Relaxed structures from a DFT study of Cr on Ru's site at the coherent twin boundary on (10-11) in Ru (P63/mmc)

They can include metastable forms and reference structures, such as a clean host or a free molecule. Learned potentials proposed many of the starting structures, and made any amorphous part.

A guest at one site (CrRu251, net moment 1 μB), relaxed in r2SCAN:
252
Lattice="0 -9.7272 0 9.465 4.8636 0 0 0 37.0777" pbc="T T T"
Ru 0.001 -4.652 0.804
Ru 2.704 -4.652 0.81
Ru 5.407 -4.652 0.804
Ru 8.114 -4.647 0.804
Ru 1.36 0.225 0.803
Ru 4.048 0.225 0.803
Ru 6.76 0.217 0.804
Ru 0.007 -7.264 1.141
Cr 2.704 -7.265 1.145
Ru 1.349 -2.403 1.147
Ru 4.059 -2.403 1.147
Ru 6.761 -2.403 1.145
Ru 5.401 2.463 1.141
Ru 8.112 2.461 1.145
Ru 1.361 -5.775 2.845
Ru 4.048 -5.775 2.845
Ru 6.76 -5.772 2.851
Ru 0.001 -0.909 2.85
Ru 2.704 -0.905 2.85
Ru 5.408 -0.909 2.85
Ru 8.113 -0.909 2.851
Ru 1.359 -8.391 3.195
Ru 0.001 -3.527 3.198
Ru 2.704 -3.538 3.193
Ru 5.408 -3.527 3.198
Ru 8.114 -3.529 3.197
Ru 4.049 1.336 3.195
Ru 6.76 1.334 3.197
Ru 0 -6.907 4.917
Ru 2.704 -6.909 4.915
Ru 5.408 -6.907 4.917
Ru 1.353 -2.044 4.918
Ru 4.056 -2.044 4.918
Ru 6.762 -2.042 4.918
Ru 8.111 2.821 4.918
Ru 0.001 -9.523 5.237
Ru 1.354 -4.659 5.24
Ru 4.055 -4.659 5.24
Ru 6.76 -4.66 5.239
Ru 2.704 0.2 5.236
Ru 5.408 0.204 5.237
Ru 8.114 0.203 5.239
Ru 1.352 -8.034 6.938
Ru 0 -3.171 6.938
Ru 2.704 -3.173 6.936
Ru 5.409 -3.171 6.938
Ru 8.112 -3.17 6.937
Ru 4.056 1.694 6.938
Ru 6.761 1.694 6.937
Ru 2.704 -5.751 7.328
Ru 0 -5.748 7.329
Ru 5.409 -5.748 7.329
Ru 1.352 -0.884 7.33
Ru 4.056 -0.884 7.33
Ru 6.759 -0.884 7.327
Ru 8.114 3.98 7.327
Ru 0.001 -9.183 9.216
Ru 1.352 -6.943 9.216
Ru 4.056 -6.943 9.216
Ru 1.352 -4.32 9.215
Ru 4.057 -4.32 9.215
Ru 6.761 -4.319 9.214
Ru 0 -2.079 9.215
Ru 2.704 -2.08 9.214
Ru 5.409 -2.079 9.215
Ru 8.113 -2.08 9.215
Ru 2.704 0.544 9.215
Ru 5.408 0.544 9.216
Ru 8.112 0.544 9.214
Ru 6.761 2.784 9.215
Ru 0 -5.749 11.102
Ru 2.704 -5.749 11.102
Ru 5.409 -5.749 11.102
Ru 1.352 -0.886 11.102
Ru 4.056 -0.886 11.102
Ru 6.761 -0.886 11.102
Ru 8.113 3.978 11.102
Ru 1.352 -8.035 11.493
Ru 0 -3.171 11.492
Ru 2.704 -3.171 11.493
Ru 5.408 -3.171 11.492
Ru 8.113 -3.171 11.492
Ru 4.057 1.692 11.493
Ru 6.761 1.693 11.492
Ru 0 -9.525 13.192
Ru 1.352 -4.661 13.192
Ru 4.056 -4.661 13.192
Ru 6.761 -4.661 13.192
Ru 2.704 0.203 13.192
Ru 5.409 0.203 13.192
Ru 8.113 0.203 13.192
Ru 0 -6.908 13.513
Ru 2.704 -6.907 13.513
Ru 5.408 -6.908 13.513
Ru 1.352 -2.044 13.513
Ru 4.056 -2.044 13.513
Ru 6.761 -2.044 13.513
Ru 8.113 2.82 13.513
Ru 1.352 -8.393 15.234
Ru 0 -3.53 15.234
Ru 2.704 -3.53 15.234
Ru 5.409 -3.53 15.234
Ru 8.113 -3.53 15.234
Ru 4.056 1.334 15.234
Ru 6.761 1.334 15.234
Ru 1.352 -5.772 15.581
Ru 4.057 -5.772 15.581
Ru 6.761 -5.772 15.58
Ru 0 -0.908 15.58
Ru 2.704 -0.908 15.58
Ru 5.409 -0.908 15.58
Ru 8.113 -0.908 15.58
Ru 0 -7.267 17.288
Ru 2.704 -7.267 17.288
Ru 1.352 -2.403 17.288
Ru 4.056 -2.403 17.288
Ru 6.761 -2.403 17.288
Ru 5.409 2.461 17.288
Ru 8.113 2.461 17.288
Ru 0 -4.648 17.629
Ru 2.704 -4.648 17.629
Ru 5.409 -4.648 17.629
Ru 8.113 -4.648 17.629
Ru 1.352 0.216 17.629
Ru 4.056 0.216 17.629
Ru 6.761 0.216 17.629
Ru 1.352 -6.138 19.343
Ru 4.056 -6.138 19.343
Ru 6.761 -6.138 19.343
Ru 0 -1.274 19.343
Ru 2.704 -1.274 19.343
Ru 5.409 -1.274 19.343
Ru 8.113 -1.274 19.343
Ru 0 -8.382 19.684
Ru 1.352 -3.519 19.684
Ru 4.056 -3.519 19.684
Ru 6.761 -3.519 19.684
Ru 2.704 1.345 19.684
Ru 5.409 1.345 19.684
Ru 8.113 1.345 19.684
Ru 0 -5.014 21.391
Ru 2.704 -5.013 21.391
Ru 5.409 -5.014 21.391
Ru 8.113 -5.013 21.391
Ru 1.352 -0.15 21.391
Ru 4.056 -0.15 21.391
Ru 6.761 -0.15 21.391
Ru 1.352 -7.256 21.738
Ru 4.056 -7.256 21.738
Ru 0 -2.392 21.738
Ru 2.704 -2.392 21.738
Ru 5.409 -2.392 21.738
Ru 8.113 -2.392 21.738
Ru 6.761 2.472 21.738
Ru 0 -8.741 23.459
Ru 1.352 -3.878 23.459
Ru 4.056 -3.878 23.459
Ru 6.761 -3.878 23.459
Ru 2.704 0.986 23.459
Ru 5.409 0.986 23.459
Ru 8.113 0.986 23.459
Ru 0 -6.124 23.78
Ru 2.704 -6.124 23.78
Ru 5.409 -6.124 23.78
Ru 1.352 -1.261 23.78
Ru 4.056 -1.261 23.78
Ru 6.761 -1.261 23.78
Ru 8.113 3.603 23.78
Ru 1.352 -7.614 25.479
Ru 4.056 -7.614 25.479
Ru 0 -2.751 25.479
Ru 2.704 -2.75 25.479
Ru 5.409 -2.751 25.479
Ru 8.113 -2.751 25.479
Ru 6.761 2.113 25.479
Ru 1.352 -5.036 25.87
Ru 4.056 -5.036 25.87
Ru 6.761 -5.036 25.87
Ru 0 -0.173 25.87
Ru 2.704 -0.173 25.87
Ru 5.409 -0.173 25.87
Ru 8.113 -0.173 25.87
Ru 1.352 -8.706 27.756
Ru 0 -6.466 27.758
Ru 2.704 -6.466 27.756
Ru 5.409 -6.466 27.758
Ru 0 -3.842 27.757
Ru 2.704 -3.842 27.757
Ru 5.408 -3.842 27.757
Ru 8.112 -3.842 27.757
Ru 1.352 -1.602 27.757
Ru 4.056 -1.602 27.757
Ru 6.761 -1.602 27.756
Ru 4.056 1.021 27.756
Ru 6.761 1.021 27.757
Ru 8.113 3.262 27.756
Ru 1.352 -5.037 29.643
Ru 4.056 -5.037 29.643
Ru 6.761 -5.036 29.644
Ru 0 -0.172 29.644
Ru 2.704 -0.172 29.644
Ru 5.409 -0.172 29.644
Ru 8.113 -0.173 29.644
Ru 1.352 -7.615 30.034
Ru 4.056 -7.615 30.034
Ru 0 -2.751 30.035
Ru 2.704 -2.751 30.034
Ru 5.408 -2.751 30.035
Ru 8.113 -2.75 30.033
Ru 6.76 2.113 30.033
Ru 0.001 -6.125 31.734
Ru 2.704 -6.125 31.734
Ru 5.408 -6.125 31.734
Ru 1.352 -1.26 31.732
Ru 4.057 -1.26 31.732
Ru 6.761 -1.262 31.734
Ru 8.112 3.602 31.734
Ru -0.001 -8.742 32.054
Ru 1.352 -3.878 32.054
Ru 4.056 -3.878 32.054
Ru 6.759 -3.878 32.056
Ru 2.704 0.986 32.055
Ru 5.409 0.985 32.054
Ru 8.115 0.985 32.056
Ru 1.353 -7.256 33.775
Ru 4.056 -7.256 33.775
Ru 0.001 -2.39 33.777
Ru 2.704 -2.391 33.777
Ru 5.408 -2.39 33.777
Ru 8.113 -2.391 33.775
Ru 6.761 2.472 33.775
Ru 0.001 -5.014 34.123
Ru 2.704 -5.01 34.124
Ru 5.407 -5.014 34.123
Ru 8.114 -5.012 34.122
Ru 1.351 -0.152 34.121
Ru 4.058 -0.152 34.121
Ru 6.76 -0.149 34.122
Ru 0.002 -8.38 35.83
Ru 1.353 -3.519 35.829
Ru 4.055 -3.519 35.829
Ru 6.761 -3.519 35.828
Ru 2.704 1.346 35.84
Ru 5.406 1.347 35.83
Ru 8.112 1.344 35.828
Ru 1.352 -6.142 36.177
Ru 4.056 -6.142 36.177
Ru 6.759 -6.138 36.169
Ru 0.001 -1.274 36.167
Ru 2.704 -1.265 36.175
Ru 5.408 -1.274 36.167
Ru 8.114 -1.274 36.169

A guest at one site (CrRu251, net moment 0.9 μB), relaxed in r2SCAN:
252
Lattice="0 -9.7272 0 9.465 4.8636 0 0 0 37.0777" pbc="T T T"
Ru 0 -4.649 0.808
Ru 2.704 -4.649 0.808
Ru 5.408 -4.648 0.809
Ru 8.113 -4.648 0.809
Ru 1.352 0.217 0.809
Ru 4.056 0.216 0.809
Ru 6.761 0.216 0.809
Ru 0 -7.268 1.149
Ru 2.704 -7.268 1.149
Ru 1.352 -2.402 1.149
Ru 4.056 -2.403 1.15
Ru 6.762 -2.403 1.149
Ru 5.407 2.461 1.149
Ru 8.113 2.46 1.15
Ru 1.352 -5.773 2.858
Ru 4.055 -5.773 2.858
Ru 6.76 -5.773 2.857
Ru 0 -0.908 2.856
Ru 2.704 -0.908 2.856
Ru 5.409 -0.909 2.857
Ru 8.114 -0.91 2.858
Ru 1.352 -8.394 3.206
Ru 0 -3.53 3.203
Ru 2.704 -3.53 3.203
Ru 5.407 -3.531 3.204
Ru 8.113 -3.531 3.204
Ru 4.057 1.333 3.204
Ru 6.763 1.333 3.204
Ru 0.003 -6.908 4.928
Ru 2.701 -6.908 4.928
Ru 5.408 -6.908 4.924
Ru 1.352 -2.044 4.925
Ru 4.054 -2.043 4.922
Ru 6.761 -2.044 4.924
Ru 8.115 2.821 4.922
Ru 0.001 -9.526 5.249
Ru 1.352 -4.66 5.248
Ru 4.055 -4.66 5.248
Ru 6.762 -4.661 5.244
Ru 2.703 0.201 5.249
Ru 5.407 0.203 5.244
Ru 8.115 0.204 5.248
Ru 0.002 -3.171 6.944
Ru 2.702 -3.171 6.944
Ru 5.41 -3.171 6.943
Ru 8.115 -3.166 6.944
Ru 4.054 1.697 6.944
Ru 6.76 1.692 6.943
Ru 1.352 -8.023 6.993
Ru 2.706 -5.751 7.34
Ru 5.41 -5.75 7.334
Ru 1.352 -0.878 7.341
Ru 4.056 -0.886 7.326
Ru 6.76 -0.887 7.334
Ru 9.464 -0.888 7.34
Ru 8.113 3.978 7.326
Ru 0.02 -9.163 9.217
Cr 1.352 -6.944 9.217
Ru 4.045 -6.942 9.217
Ru 1.352 -4.327 9.217
Ru 4.055 -4.324 9.217
Ru 6.761 -4.317 9.217
Ru 2.707 -2.082 9.217
Ru 5.404 -2.077 9.217
Ru 8.124 -2.079 9.217
Ru 5.408 0.546 9.217
Ru 8.114 0.539 9.217
Ru 2.684 0.564 9.217
Ru 6.765 2.786 9.217
Ru 9.462 2.782 9.217
Ru 2.706 -5.751 11.094
Ru 5.41 -5.75 11.099
Ru 1.352 -0.878 11.093
Ru 4.056 -0.886 11.107
Ru 6.76 -0.887 11.099
Ru 9.464 -0.888 11.094
Ru 8.113 3.978 11.107
Ru 1.352 -8.023 11.44
Ru 0.002 -3.171 11.489
Ru 2.702 -3.171 11.489
Ru 5.41 -3.171 11.491
Ru 8.115 -3.166 11.489
Ru 4.054 1.697 11.489
Ru 6.76 1.692 11.491
Ru 0.001 -9.526 13.185
Ru 1.352 -4.66 13.185
Ru 4.055 -4.66 13.185
Ru 6.762 -4.661 13.189
Ru 2.703 0.201 13.185
Ru 5.407 0.203 13.189
Ru 8.115 0.204 13.185
Ru 0.003 -6.908 13.506
Ru 2.701 -6.908 13.506
Ru 5.408 -6.908 13.509
Ru 1.352 -2.044 13.509
Ru 4.054 -2.043 13.512
Ru 6.761 -2.044 13.509
Ru 8.115 2.821 13.512
Ru 1.352 -8.394 15.228
Ru 0 -3.53 15.231
Ru 2.704 -3.53 15.231
Ru 5.407 -3.531 15.229
Ru 8.113 -3.531 15.229
Ru 4.057 1.333 15.229
Ru 6.763 1.333 15.229
Ru 1.352 -5.773 15.575
Ru 4.055 -5.773 15.575
Ru 6.76 -5.773 15.576
Ru 0 -0.908 15.577
Ru 2.704 -0.908 15.577
Ru 5.409 -0.909 15.576
Ru 8.114 -0.91 15.575
Ru 0 -7.268 17.284
Ru 2.704 -7.268 17.284
Ru 1.352 -2.402 17.284
Ru 4.056 -2.403 17.284
Ru 6.762 -2.403 17.285
Ru 5.407 2.461 17.285
Ru 8.113 2.46 17.284
Ru 0 -4.649 17.626
Ru 2.704 -4.649 17.626
Ru 5.408 -4.648 17.625
Ru 8.113 -4.648 17.625
Ru 1.352 0.217 17.625
Ru 4.056 0.216 17.625
Ru 6.761 0.216 17.625
Ru 1.352 -6.138 19.34
Ru 4.057 -6.138 19.339
Ru 6.761 -6.138 19.34
Ru 0 -1.274 19.339
Ru 2.704 -1.274 19.339
Ru 5.409 -1.274 19.34
Ru 8.112 -1.274 19.339
Ru 0 -8.383 19.681
Ru 1.352 -3.519 19.681
Ru 4.056 -3.519 19.68
Ru 6.761 -3.519 19.681
Ru 2.705 1.345 19.681
Ru 5.409 1.345 19.681
Ru 8.113 1.344 19.68
Ru 0 -5.013 21.389
Ru 2.704 -5.013 21.389
Ru 5.408 -5.013 21.389
Ru 8.113 -5.014 21.388
Ru 4.056 -0.15 21.388
Ru 1.352 -0.15 21.389
Ru 6.761 -0.15 21.389
Ru 1.352 -7.255 21.735
Ru 4.056 -7.256 21.735
Ru 0 -2.392 21.735
Ru 2.704 -2.392 21.735
Ru 5.408 -2.392 21.735
Ru 8.113 -2.392 21.735
Ru 6.761 2.472 21.735
Ru 0 -8.741 23.457
Ru 1.352 -3.878 23.457
Ru 4.056 -3.878 23.457
Ru 6.761 -3.878 23.457
Ru 2.704 0.986 23.457
Ru 5.409 0.986 23.457
Ru 8.113 0.986 23.457
Ru 0 -6.124 23.778
Ru 2.704 -6.124 23.778
Ru 5.409 -6.124 23.778
Ru 1.352 -1.261 23.778
Ru 4.057 -1.261 23.777
Ru 6.761 -1.261 23.778
Ru 8.113 3.603 23.777
Ru 1.352 -7.614 25.478
Ru 4.056 -7.614 25.477
Ru 0 -2.751 25.477
Ru 2.704 -2.751 25.477
Ru 5.409 -2.751 25.477
Ru 8.113 -2.751 25.477
Ru 6.761 2.113 25.477
Ru 1.352 -5.036 25.868
Ru 4.057 -5.036 25.868
Ru 6.761 -5.036 25.868
Ru 0 -0.173 25.868
Ru 2.704 -0.173 25.868
Ru 5.409 -0.172 25.868
Ru 8.113 -0.172 25.868
Ru 1.352 -8.706 27.756
Ru 0 -6.466 27.756
Ru 2.704 -6.466 27.756
Ru 5.409 -6.465 27.756
Ru 0 -3.842 27.756
Ru 2.704 -3.842 27.756
Ru 5.408 -3.842 27.756
Ru 8.113 -3.842 27.756
Ru 1.352 -1.602 27.756
Ru 4.056 -1.602 27.756
Ru 6.761 -1.602 27.756
Ru 4.056 1.022 27.756
Ru 6.761 1.022 27.756
Ru 8.113 3.262 27.756
Ru 1.352 -5.036 29.643
Ru 4.057 -5.036 29.643
Ru 6.761 -5.036 29.643
Ru 0 -0.173 29.643
Ru 2.704 -0.173 29.643
Ru 5.409 -0.172 29.643
Ru 8.113 -0.172 29.643
Ru 1.352 -7.614 30.033
Ru 4.056 -7.614 30.034
Ru 0 -2.751 30.034
Ru 2.704 -2.751 30.034
Ru 5.409 -2.751 30.034
Ru 8.113 -2.751 30.034
Ru 6.761 2.113 30.034
Ru 0 -6.124 31.733
Ru 2.704 -6.124 31.733
Ru 5.409 -6.124 31.734
Ru 1.352 -1.261 31.733
Ru 4.057 -1.261 31.734
Ru 6.761 -1.261 31.734
Ru 8.113 3.603 31.734
Ru 0 -8.741 32.054
Ru 1.352 -3.878 32.054
Ru 4.056 -3.878 32.054
Ru 6.761 -3.878 32.054
Ru 2.704 0.986 32.054
Ru 5.409 0.986 32.054
Ru 8.113 0.986 32.054
Ru 1.352 -7.255 33.776
Ru 4.056 -7.256 33.776
Ru 0 -2.392 33.776
Ru 2.704 -2.392 33.776
Ru 5.408 -2.392 33.776
Ru 8.113 -2.392 33.776
Ru 6.761 2.472 33.776
Ru 0 -5.013 34.122
Ru 2.704 -5.013 34.122
Ru 5.408 -5.013 34.122
Ru 8.113 -5.014 34.123
Ru 4.056 -0.15 34.123
Ru 1.352 -0.15 34.122
Ru 6.761 -0.15 34.122
Ru 0 -8.383 35.83
Ru 1.352 -3.519 35.831
Ru 4.056 -3.519 35.831
Ru 6.761 -3.519 35.83
Ru 2.705 1.345 35.83
Ru 5.409 1.345 35.83
Ru 8.113 1.344 35.831
Ru 1.352 -6.138 36.171
Ru 4.057 -6.138 36.172
Ru 6.761 -6.138 36.171
Ru 0 -1.274 36.172
Ru 2.704 -1.274 36.172
Ru 5.409 -1.274 36.171
Ru 8.112 -1.274 36.172

A guest at one site (CrRu251, net moment 1 μB), relaxed in r2SCAN:
252
Lattice="0 -9.7272 0 9.465 4.8636 0 0 0 37.0777" pbc="T T T"
Ru 0 -4.648 0.804
Ru 2.704 -4.647 0.804
Ru 5.409 -4.648 0.804
Ru 8.113 -4.647 0.803
Ru 1.352 0.216 0.804
Ru 4.056 0.216 0.804
Ru 6.761 0.216 0.803
Ru 0 -7.267 1.145
Ru 2.704 -7.266 1.145
Ru 1.352 -2.403 1.145
Ru 4.056 -2.403 1.145
Ru 6.761 -2.403 1.145
Ru 5.408 2.461 1.145
Ru 8.112 2.46 1.145
Ru 1.352 -5.772 2.851
Ru 4.057 -5.772 2.851
Ru 6.76 -5.773 2.853
Ru 0 -0.909 2.851
Ru 2.704 -0.906 2.853
Ru 5.409 -0.909 2.851
Ru 8.113 -0.909 2.853
Ru 1.352 -8.394 3.198
Ru 0 -3.531 3.197
Ru 2.704 -3.528 3.2
Ru 5.409 -3.531 3.197
Ru 8.113 -3.53 3.199
Ru 4.057 1.333 3.198
Ru 6.761 1.333 3.199
Ru 0.001 -6.908 4.921
Ru 2.704 -6.904 4.919
Ru 5.408 -6.908 4.921
Ru 1.352 -2.045 4.916
Ru 4.057 -2.045 4.916
Ru 6.759 -2.045 4.919
Ru 8.114 2.819 4.919
Ru 1.353 -4.66 5.24
Ru 4.056 -4.66 5.24
Ru 6.761 -4.661 5.242
Ru 9.463 -4.661 5.239
Ru 2.704 0.204 5.242
Ru 5.41 0.203 5.239
Ru 8.113 0.203 5.242
Ru 1.354 -8.034 6.938
Ru 0.001 -3.172 6.943
Ru 2.704 -3.162 6.941
Ru 5.407 -3.172 6.943
Ru 8.114 -3.17 6.942
Ru 4.055 1.693 6.938
Ru 6.759 1.694 6.942
Ru 2.704 -5.751 7.33
Ru 0.001 -5.748 7.332
Ru 5.408 -5.748 7.332
Ru 1.354 -0.888 7.325
Ru 4.054 -0.888 7.325
Ru 6.76 -0.884 7.329
Ru 8.113 3.98 7.329
Ru 0.005 -9.183 9.217
Ru 1.366 -6.951 9.217
Ru 4.043 -6.951 9.217
Ru 1.347 -4.314 9.217
Ru 4.061 -4.314 9.217
Ru 6.761 -4.317 9.217
Ru 0.002 -2.072 9.217
Ru 2.704 -2.07 9.217
Ru 5.406 -2.072 9.217
Ru 8.114 -2.077 9.217
Cr 2.704 0.543 9.217
Ru 5.403 0.545 9.217
Ru 8.113 0.547 9.217
Ru 6.759 2.786 9.217
Ru 2.704 -5.751 11.103
Ru 0.001 -5.748 11.102
Ru 5.408 -5.748 11.102
Ru 1.354 -0.888 11.108
Ru 4.054 -0.888 11.108
Ru 6.76 -0.884 11.104
Ru 8.113 3.98 11.104
Ru 1.354 -8.034 11.496
Ru 0.001 -3.172 11.491
Ru 2.704 -3.162 11.493
Ru 5.407 -3.172 11.491
Ru 8.114 -3.17 11.492
Ru 4.055 1.693 11.496
Ru 6.759 1.694 11.492
Ru 1.353 -4.66 13.193
Ru 4.056 -4.66 13.193
Ru 6.761 -4.661 13.192
Ru 9.463 -4.661 13.195
Ru 2.704 0.204 13.192
Ru 5.41 0.203 13.195
Ru 8.113 0.203 13.192
Ru 0.001 -6.908 13.512
Ru 2.704 -6.904 13.514
Ru 5.408 -6.908 13.512
Ru 1.352 -2.045 13.518
Ru 4.057 -2.045 13.518
Ru 6.759 -2.045 13.515
Ru 8.114 2.819 13.515
Ru 1.352 -8.394 15.235
Ru 0 -3.531 15.236
Ru 2.704 -3.528 15.233
Ru 5.409 -3.531 15.236
Ru 8.113 -3.53 15.234
Ru 4.057 1.333 15.235
Ru 6.761 1.333 15.234
Ru 1.352 -5.772 15.583
Ru 4.057 -5.772 15.583
Ru 6.76 -5.773 15.58
Ru 0 -0.909 15.582
Ru 2.704 -0.906 15.581
Ru 5.409 -0.909 15.582
Ru 8.113 -0.909 15.58
Ru 0 -7.267 17.289
Ru 2.704 -7.266 17.288
Ru 1.352 -2.403 17.289
Ru 4.056 -2.403 17.289
Ru 6.761 -2.403 17.288
Ru 5.408 2.461 17.289
Ru 8.112 2.46 17.288
Ru 0 -4.648 17.63
Ru 2.704 -4.647 17.629
Ru 5.409 -4.648 17.63
Ru 8.113 -4.647 17.63
Ru 1.352 0.216 17.63
Ru 4.056 0.216 17.63
Ru 6.761 0.216 17.63
Ru 1.352 -6.138 19.343
Ru 4.057 -6.138 19.343
Ru 6.761 -6.138 19.343
Ru 0 -1.274 19.343
Ru 2.704 -1.274 19.343
Ru 5.408 -1.274 19.343
Ru 8.113 -1.274 19.343
Ru 0 -8.382 19.684
Ru 1.352 -3.519 19.684
Ru 4.056 -3.519 19.684
Ru 6.761 -3.519 19.685
Ru 2.704 1.345 19.685
Ru 5.409 1.345 19.684
Ru 8.113 1.345 19.685
Ru 0 -5.014 21.392
Ru 2.704 -5.013 21.392
Ru 5.408 -5.014 21.392
Ru 8.113 -5.014 21.392
Ru 1.352 -0.15 21.391
Ru 4.057 -0.15 21.391
Ru 6.761 -0.15 21.392
Ru 1.352 -7.256 21.738
Ru 4.056 -7.256 21.738
Ru 0 -2.392 21.738
Ru 2.704 -2.392 21.738
Ru 5.409 -2.392 21.738
Ru 8.113 -2.392 21.738
Ru 6.761 2.471 21.738
Ru 0 -8.742 23.459
Ru 1.352 -3.878 23.459
Ru 4.056 -3.878 23.459
Ru 6.761 -3.878 23.459
Ru 2.704 0.986 23.459
Ru 5.408 0.986 23.459
Ru 8.113 0.986 23.459
Ru 0 -6.124 23.779
Ru 2.704 -6.125 23.779
Ru 5.409 -6.124 23.779
Ru 1.352 -1.261 23.779
Ru 4.056 -1.261 23.779
Ru 6.761 -1.261 23.779
Ru 8.113 3.603 23.779
Ru 1.352 -7.614 25.479
Ru 4.057 -7.614 25.479
Ru 0 -2.751 25.479
Ru 2.704 -2.751 25.479
Ru 5.408 -2.751 25.479
Ru 8.113 -2.751 25.479
Ru 6.761 2.113 25.479
Ru 1.352 -5.036 25.869
Ru 4.056 -5.036 25.869
Ru 6.761 -5.036 25.869
Ru 0 -0.173 25.869
Ru 2.704 -0.173 25.869
Ru 5.409 -0.173 25.869
Ru 8.113 -0.173 25.869
Ru 1.352 -8.706 27.756
Ru 0 -6.466 27.756
Ru 2.704 -6.466 27.756
Ru 5.408 -6.466 27.756
Ru 0 -3.842 27.756
Ru 2.704 -3.842 27.756
Ru 5.409 -3.842 27.756
Ru 8.113 -3.842 27.756
Ru 1.352 -1.602 27.756
Ru 4.056 -1.602 27.756
Ru 6.761 -1.602 27.756
Ru 4.056 1.021 27.756
Ru 6.761 1.021 27.756
Ru 8.113 3.261 27.756
Ru 1.352 -5.036 29.642
Ru 4.056 -5.036 29.642
Ru 6.761 -5.036 29.642
Ru 0 -0.173 29.642
Ru 2.704 -0.173 29.642
Ru 5.409 -0.173 29.642
Ru 8.113 -0.173 29.642
Ru 1.352 -7.614 30.032
Ru 4.057 -7.614 30.032
Ru 0 -2.751 30.033
Ru 2.704 -2.751 30.032
Ru 5.408 -2.751 30.033
Ru 8.113 -2.751 30.033
Ru 6.761 2.113 30.033
Ru 0 -6.124 31.732
Ru 2.704 -6.125 31.732
Ru 5.409 -6.124 31.732
Ru 1.352 -1.261 31.732
Ru 4.056 -1.261 31.732
Ru 6.761 -1.261 31.732
Ru 8.113 3.603 31.732
Ru 0 -8.742 32.052
Ru 1.352 -3.878 32.052
Ru 4.056 -3.878 32.052
Ru 6.761 -3.878 32.052
Ru 2.704 0.986 32.052
Ru 5.408 0.986 32.052
Ru 8.113 0.986 32.052
Ru 1.352 -7.256 33.773
Ru 4.056 -7.256 33.773
Ru 0 -2.392 33.773
Ru 2.704 -2.392 33.773
Ru 5.409 -2.392 33.773
Ru 8.113 -2.392 33.773
Ru 6.761 2.471 33.773
Ru 0 -5.014 34.12
Ru 2.704 -5.013 34.12
Ru 5.408 -5.014 34.12
Ru 8.113 -5.014 34.12
Ru 1.352 -0.15 34.12
Ru 4.057 -0.15 34.12
Ru 6.761 -0.15 34.12
Ru 0 -8.382 35.827
Ru 1.352 -3.519 35.827
Ru 4.056 -3.519 35.827
Ru 6.761 -3.519 35.827
Ru 2.704 1.345 35.827
Ru 5.409 1.345 35.827
Ru 8.113 1.345 35.827
Ru 1.352 -6.138 36.168
Ru 4.057 -6.138 36.168
Ru 6.761 -6.138 36.168
Ru 0 -1.274 36.168
Ru 2.704 -1.274 36.168
Ru 5.408 -1.274 36.168
Ru 8.113 -1.274 36.168
